Relaxed structures: Fm-3m TiN(100) on Pnnm Pd2B(010)

10 cells of TiN(100) on 6 of Pd2B(010), with [021] along [100]; the film is strained by −0.6% and −0.7% in the plane and +0.4% along its normal. The learned potential PET-MAD placed the film on the substrate, for up to three pairs of terminations. DFT then relaxed up to 6 Å on each side of the interface, with the rest of the substrate held and the rest of the film rigid, and the same atoms of each slab alone.

The interface (30 B, 60 N, 60 Pd and 60 Ti atoms), relaxed in r2SCAN+rVV10:
210
Lattice="0 9.4032 0 -9.4103 0 0 0 0 38.4" pbc="T T F"
Pd -7.844 3.557 6.987
Pd -4.707 3.557 6.987
Pd -1.571 3.557 6.987
Pd -7.844 8.259 6.987
Pd -4.707 8.259 6.987
Pd -1.571 8.259 6.987
B -6.275 0.017 7.609
B -3.138 0.017 7.609
B -0.002 0.017 7.609
B -6.275 4.719 7.609
B -3.138 4.719 7.609
B -0.002 4.719 7.609
Pd -7.843 1.192 8.368
Pd -4.707 1.192 8.368
Pd -1.57 1.192 8.368
Pd -7.843 5.894 8.368
Pd -4.707 5.894 8.368
Pd -1.57 5.894 8.368
Pd -6.274 3.529 9.429
Pd -3.138 3.529 9.429
Pd -0.001 3.529 9.429
Pd -6.274 8.231 9.429
Pd -3.138 8.231 9.429
Pd -0.001 8.231 9.429
B -7.845 2.343 10.17
B -4.708 2.343 10.17
B -1.571 2.343 10.17
B -7.845 7.045 10.17
B -4.708 7.045 10.17
B -1.571 7.045 10.17
Pd -6.276 1.194 10.977
Pd -3.139 1.194 10.977
Pd -0.002 1.194 10.977
Pd -6.276 5.896 10.977
Pd -3.139 5.896 10.977
Pd -0.002 5.896 10.977
Pd -7.842 3.541 11.942
Pd -4.705 3.541 11.942
Pd -1.568 3.541 11.942
Pd -7.842 8.242 11.942
Pd -4.705 8.242 11.942
Pd -1.568 8.242 11.942
B -6.274 0 12.74
B -3.137 0 12.74
B 0 0 12.74
B -6.274 4.702 12.74
B -3.137 4.702 12.74
B 0 4.702 12.74
Pd -7.838 1.15 13.533
Pd -4.702 1.166 13.49
Pd -1.56 1.151 13.541
Pd -7.845 5.859 13.529
Pd -1.578 5.875 13.492
Pd -4.713 5.843 13.564
Pd -6.29 3.497 14.479
Pd -3.121 3.501 14.497
Pd -0.001 3.485 14.477
Pd -9.408 8.197 14.499
Pd -6.267 8.188 14.487
Pd -3.162 8.207 14.511
B -4.683 2.306 15.232
B -7.844 2.347 15.289
B -1.541 2.375 15.329
B -7.86 7.03 15.295
B -1.605 7.044 15.254
B -4.714 7.07 15.346
Pd -3.06 1.141 16.013
Pd -6.25 1.17 16.035
Pd -0.093 5.839 16.013
Pd -9.377 1.165 16.079
Pd -6.296 5.902 16.097
Pd -3.183 5.867 16.082
Pd -4.84 3.569 16.935
Pd -7.67 8.285 17.049
Pd -8.098 3.48 17.12
Pd -1.435 8.199 17.064
Pd -1.721 3.504 17.181
Pd -4.581 8.11 17.268
B -6.515 4.562 17.77
B -9.213 9.34 17.816
B -2.975 9.364 17.821
B -6.076 0.013 17.851
B -3.353 4.63 17.869
B -0.259 4.814 17.867
Pd -4.489 1.271 18.337
Pd -7.995 5.932 18.32
Pd -1.37 1.077 18.542
Pd -7.637 1.166 18.571
Pd -1.923 5.927 18.572
Pd -5.018 5.617 18.692
N -7.212 1.759 20.722
N -4.374 2.697 20.744
N -2.471 6.475 20.733
Ti -5.349 0.775 20.809
N -0.628 0.817 20.769
Ti -2.56 1.759 20.846
Ti -9.11 2.696 20.843
Ti -6.254 3.63 20.808
N -1.541 3.618 20.814
N -8.125 4.55 20.808
Ti -3.372 4.563 20.786
N -5.307 5.529 20.797
Ti -0.533 5.495 20.818
Ti -7.179 6.479 20.845
N -9.069 7.402 20.774
Ti -4.365 7.444 20.835
N -6.254 8.327 20.8
Ti -1.548 8.344 20.815
Ti -8.148 9.218 20.829
N -3.437 9.258 20.845
N -6.251 3.63 22.841
N -3.425 4.577 22.838
N -5.321 0.816 22.86
Ti -0.627 0.81 22.907
Ti -7.194 1.753 22.899
N -2.497 1.752 22.869
N -9.078 2.682 22.857
Ti -4.377 2.694 22.902
Ti -1.549 3.634 22.911
Ti -8.129 4.567 22.912
Ti -5.3 5.508 22.909
N -0.6 5.511 22.859
N -7.188 6.45 22.869
Ti -2.475 6.455 22.896
Ti -9.072 7.384 22.917
N -4.366 7.387 22.857
Ti -6.251 8.333 22.927
N -1.549 8.333 22.85
N -8.142 9.276 22.86
Ti -3.443 9.276 22.924
Ti -5.315 0.813 24.979
N -0.607 0.81 25.022
N -7.197 1.752 25.014
Ti -2.494 1.75 24.982
Ti -9.078 2.689 24.975
N -4.372 2.693 25.025
Ti -6.248 3.632 24.965
N -1.548 3.633 25.032
N -8.133 4.571 25.031
Ti -3.423 4.571 24.976
N -5.309 5.513 25.017
Ti -0.606 5.515 24.978
Ti -7.196 6.454 24.981
N -2.487 6.453 25.017
N -9.076 7.394 25.031
Ti -4.368 7.392 24.978
N -6.253 8.335 25.037
Ti -1.543 8.332 24.973
Ti -8.136 9.275 24.974
N -3.429 9.273 25.036
N -5.31 0.811 27.105
Ti -0.607 0.812 27.135
Ti -7.194 1.752 27.135
N -2.486 1.752 27.105
N -9.074 2.692 27.105
Ti -4.371 2.693 27.135
N -6.251 3.632 27.105
Ti -1.548 3.633 27.135
Ti -8.135 4.573 27.135
N -3.428 4.573 27.105
Ti -5.312 5.514 27.135
N -0.605 5.513 27.105
N -7.192 6.454 27.105
Ti -2.489 6.454 27.135
Ti -9.076 7.394 27.135
N -4.369 7.394 27.105
Ti -6.253 8.335 27.135
N -1.546 8.334 27.105
N -8.133 9.274 27.105
Ti -3.43 9.275 27.135
Ti -5.312 0.81 29.219
N -0.605 0.811 29.239
N -7.192 1.751 29.239
Ti -2.489 1.751 29.219
Ti -9.076 2.691 29.219
N -4.369 2.691 29.239
Ti -6.253 3.631 29.219
N -1.546 3.632 29.239
N -8.133 4.572 29.239
Ti -3.43 4.572 29.219
N -5.31 5.512 29.239
Ti -0.607 5.512 29.219
Ti -7.194 6.452 29.219
N -2.487 6.453 29.239
N -9.074 7.393 29.239
Ti -4.371 7.393 29.219
N -6.251 8.333 29.239
Ti -1.548 8.333 29.219
Ti -8.135 9.273 29.219
N -3.428 9.274 29.239
Ti -0.604 0.81 31.226
Ti -7.191 1.75 31.226
Ti -4.368 2.691 31.226
Ti -1.545 3.631 31.226
Ti -8.133 4.571 31.226
Ti -5.309 5.512 31.226
Ti -2.486 6.452 31.226
Ti -9.073 7.392 31.226
Ti -6.25 8.333 31.226
Ti -3.427 9.273 31.226
N -5.308 0.812 31.415
N -2.485 1.753 31.415
N -9.072 2.693 31.415
N -6.249 3.633 31.415
N -3.426 4.574 31.415
N -0.603 5.514 31.415
N -7.19 6.454 31.415
N -4.367 7.395 31.415
N -1.544 8.335 31.415
N -8.131 9.275 31.415

The strained slab of Fm-3m TiN(100) alone (60 N and 60 Ti atoms), relaxed in r2SCAN+rVV10:
120
Lattice="0 9.4032 0 -9.4103 0 0 0 0 24" pbc="T T F"
N -0.613 0.817 6.663
N -7.201 1.757 6.663
N -4.377 2.697 6.663
N -1.554 3.638 6.663
N -8.142 4.578 6.663
N -5.318 5.518 6.663
N -2.495 6.459 6.663
N -9.082 7.399 6.663
N -6.26 8.339 6.663
N -3.436 9.28 6.663
Ti -5.319 0.817 6.843
Ti -2.495 1.757 6.843
Ti -9.082 2.697 6.842
Ti -6.26 3.638 6.843
Ti -3.437 4.578 6.843
Ti -0.614 5.519 6.843
Ti -7.201 6.459 6.842
Ti -4.377 7.399 6.843
Ti -1.554 8.34 6.843
Ti -8.142 9.28 6.843
N -5.318 0.817 8.823
N -2.495 1.758 8.823
N -9.082 2.698 8.823
N -6.259 3.638 8.823
N -3.436 4.578 8.823
N -0.613 5.519 8.823
N -7.201 6.459 8.823
N -4.377 7.399 8.823
N -1.554 8.34 8.823
N -8.141 9.28 8.823
Ti -0.613 0.817 8.866
Ti -7.201 1.758 8.866
Ti -4.377 2.698 8.866
Ti -1.554 3.638 8.866
Ti -8.141 4.578 8.866
Ti -5.319 5.519 8.866
Ti -2.495 6.459 8.866
Ti -9.082 7.399 8.866
Ti -6.259 8.34 8.866
Ti -3.436 9.28 8.866
Ti -5.318 0.817 10.912
Ti -2.495 1.758 10.912
Ti -9.082 2.698 10.912
Ti -6.259 3.639 10.913
Ti -3.436 4.579 10.912
Ti -0.613 5.519 10.913
Ti -7.2 6.459 10.912
Ti -4.377 7.4 10.913
Ti -1.554 8.34 10.912
Ti -8.141 9.28 10.912
N -0.613 0.817 10.977
N -7.2 1.758 10.977
N -4.377 2.698 10.977
N -1.554 3.638 10.977
N -8.141 4.579 10.977
N -5.318 5.519 10.977
N -2.495 6.459 10.977
N -9.082 7.399 10.977
N -6.259 8.34 10.977
N -3.436 9.28 10.977
N -5.317 0.817 13.047
N -2.494 1.758 13.047
N -9.081 2.698 13.047
N -6.258 3.638 13.047
N -3.435 4.579 13.047
N -0.612 5.519 13.047
N -7.199 6.459 13.047
N -4.376 7.399 13.047
N -1.553 8.34 13.047
N -8.14 9.28 13.047
Ti -0.614 0.818 13.078
Ti -7.201 1.758 13.078
Ti -4.378 2.698 13.078
Ti -1.555 3.639 13.078
Ti -8.142 4.579 13.078
Ti -5.319 5.519 13.078
Ti -2.496 6.46 13.078
Ti -9.083 7.4 13.078
Ti -6.26 8.34 13.078
Ti -3.437 9.281 13.078
Ti -5.319 0.816 15.162
N -0.612 0.816 15.182
N -7.199 1.757 15.182
Ti -2.496 1.756 15.162
Ti -9.083 2.697 15.162
N -4.376 2.697 15.182
Ti -6.26 3.637 15.162
N -1.553 3.637 15.182
N -8.14 4.578 15.182
Ti -3.437 4.577 15.162
N -5.317 5.518 15.182
Ti -0.614 5.518 15.162
Ti -7.201 6.458 15.162
N -2.494 6.458 15.182
N -9.082 7.399 15.182
Ti -4.378 7.398 15.162
N -6.258 8.339 15.182
Ti -1.555 8.339 15.162
Ti -8.142 9.279 15.162
N -3.435 9.28 15.182
Ti -0.612 0.816 17.168
Ti -7.199 1.756 17.168
Ti -4.376 2.696 17.168
Ti -1.553 3.637 17.168
Ti -8.14 4.577 17.168
Ti -5.317 5.517 17.168
Ti -2.494 6.458 17.168
Ti -9.081 7.398 17.168
Ti -6.258 8.338 17.168
Ti -3.435 9.279 17.168
N -5.315 0.818 17.358
N -2.492 1.758 17.358
N -9.079 2.699 17.358
N -6.256 3.639 17.358
N -3.433 4.579 17.358
N -0.61 5.52 17.358
N -7.197 6.46 17.358
N -4.374 7.4 17.358
N -1.551 8.341 17.358
N -8.139 9.281 17.358
